Relaxed surfaces of Sc4CaTb3Te8 (R-3m)

Miller indices refer to the conventional cell with roughly a = 8.6 Å, c = 21.0 Å. A slab's termination, or an adsorbate's site, needn't be the most stable one. Unless it was free, the lattice is the bulk crystal's, which may come from another functional.

A (01-12) slab (2 Ca, 8 Sc, 6 Tb and 16 Te atoms), relaxed in r2SCAN with the first 16 atoms held:
32
Lattice="8.5528 0 0 0 8.5465 0 0 0 24.5748" pbc="T T F"
Te 2.134 2.035 10.719
Te 6.419 2.035 10.719
Tb 0 4.261 10.779
Ca 4.276 4.261 10.779
Te 2.134 6.487 10.839
Te 6.419 6.487 10.839
Sc 0 8.534 10.779
Sc 4.276 8.534 10.779
Te 0 8.446 13.736
Te 4.276 8.444 13.74
Tb 2.138 2.121 13.802
Tb 6.415 2.121 13.802
Sc 2.138 6.394 13.802
Sc 6.415 6.394 13.802
Te 0 4.344 13.863
Te 4.276 4.343 13.868
Te 0 4.197 7.513
Te 4.276 4.184 7.501
Te 0 0.068 7.581
Te 4.276 0.089 7.618
Tb 2.109 6.422 7.94
Tb 6.444 6.422 7.94
Sc 2.066 2.119 7.964
Sc 6.486 2.119 7.964
Sc 0 4.223 16.607
Sc 4.276 4.209 16.622
Tb 4.276 8.542 16.629
Ca 0 8.507 16.761
Te 2.147 2.203 17.048
Te 6.406 2.203 17.048
Te 2.165 6.278 16.952
Te 6.388 6.278 16.952

A (12-32) slab (4 Ca, 16 Sc, 12 Tb and 32 Te atoms), relaxed in r2SCAN with the first 32 atoms held:
64
Lattice="12.0911 0 0 6.0589 13.5142 0 0 0 27.6044" pbc="T T F"
Te 9.139 6.672 11.746
Te 6.121 13.425 11.749
Te 5.988 0.083 11.798
Tb 6.054 6.754 11.774
Sc 12.1 6.754 11.774
Te 15.061 6.837 11.801
Sc 9.084 13.511 11.774
Tb 15.129 13.511 11.774
Te 6.112 3.967 13.093
Tb 3.029 4.051 13.126
Sc 9.075 4.051 13.126
Te 15.193 10.727 13.099
Sc 6.059 10.808 13.126
Ca 12.104 10.808 13.126
Te 12.038 4.134 13.158
Te 9.015 10.889 13.153
Te 3.089 1.265 14.451
Sc 6.05 1.347 14.478
Tb 12.096 1.347 14.478
Te 9.011 1.43 14.506
Te 12.162 8.018 14.454
Tb 9.079 8.104 14.478
Sc 15.125 8.104 14.478
Te 5.997 8.191 14.502
Te 9.143 5.32 15.803
Ca 6.054 5.401 15.83
Sc 12.1 5.401 15.83
Te 6.121 12.075 15.798
Sc 9.084 12.158 15.83
Tb 15.129 12.158 15.83
Te 2.965 5.482 15.857
Te 12.047 12.241 15.863
Te 9.224 8.033 7.624
Te 14.985 8.134 7.672
Ca 6.057 7.984 7.932
Sc 12.105 7.87 8.246
Te 6.121 5.158 8.916
Te 12.044 5.211 8.978
Sc 9.098 5.522 9.25
Tb 3.033 5.456 9.264
Te 3.108 2.508 10.219
Te 8.967 2.683 10.254
Te 5.991 9.641 10.403
Te 12.159 9.566 10.402
Ca 12.09 2.649 10.521
Tb 9.077 9.313 10.473
Sc 15.116 9.278 10.462
Sc 6.014 2.773 10.612
Sc 6.112 9.441 16.946
Tb 12.077 9.44 16.982
Tb 3.005 2.833 17.142
Sc 9.08 2.858 17.142
Te 6.108 2.467 17.192
Te 12.027 2.568 17.204
Te 15.194 9.474 17.37
Te 9.023 9.666 17.419
Tb 9.113 6.7 18.35
Sc 2.972 6.588 18.383
Te 12.158 6.988 18.665
Te 5.987 7.077 18.69
Sc 12.1 4.308 19.325
Tb 6.031 4.258 19.466
Te 9.141 4.023 19.928
Te 2.943 4.102 20.001
